Relaxed crystal structures

Cs7Ni2F11 (I4/mmm), relaxed in r2SCAN+U:
{"group": "I4/mmm", "cell": {"a": 4.214, "c": 47.09}, "sites": [["Cs", "2b", 0, 0, 0.5], ["Cs", "4e", 0, 0, 0.4099], ["Cs", "4e", 0, 0, 0.1533], ["Cs", "4e", 0, 0, 0.2817], ["Ni", "4e", 0, 0, 0.044], ["F", "2a", 0, 0, 0], ["F", "8g", 0, 0.5, 0.0448], ["F", "4e", 0, 0, 0.086], ["F", "4e", 0, 0, 0.3446], ["F", "4e", 0, 0, 0.2169]]}

Tl7Ni2F11 (Cmmm), relaxed in r2SCAN+U:
{"group": "Cmmm", "cell": {"a": 4.02, "b": 46.539, "c": 3.942}, "sites": [["Tl", "2a", 0, 0, 0], ["Tl", "4i", 0, 0.1192, 0], ["Tl", "4j", 0, 0.4404, 0.5], ["Tl", "4j", 0, 0.3191, 0.5], ["Ni", "4i", 0, 0.2257, 0], ["F", "2c", 0.5, 0, 0.5], ["F", "4i", 0, 0.0624, 0], ["F", "4i", 0, 0.1831, 0], ["F", "4i", 0, 0.27, 0], ["F", "4j", 0, 0.2235, 0.5], ["F", "4j", 0, 0.3843, 0.5]]}

TlF (Fm-3m), no spin, relaxed in r2SCAN+U:
{"group": "Fm-3m", "cell": {"a": 5.566}, "sites": [["Tl", "4a", 0, 0, 0], ["F", "4b", 0.5, 0.5, 0.5]]}

Cs7Ni2F11 (I4/mmm), relaxed in PBEsol:
{"group": "I4/mmm", "cell": {"a": 4.175, "c": 46.66}, "sites": [["Cs", "2b", 0, 0, 0.5], ["Cs", "4e", 0, 0, 0.4104], ["Cs", "4e", 0, 0, 0.1534], ["Cs", "4e", 0, 0, 0.2817], ["Ni", "4e", 0, 0, 0.0438], ["F", "2a", 0, 0, 0], ["F", "8g", 0, 0.5, 0.0448], ["F", "4e", 0, 0, 0.0859], ["F", "4e", 0, 0, 0.3446], ["F", "4e", 0, 0, 0.2168]]}
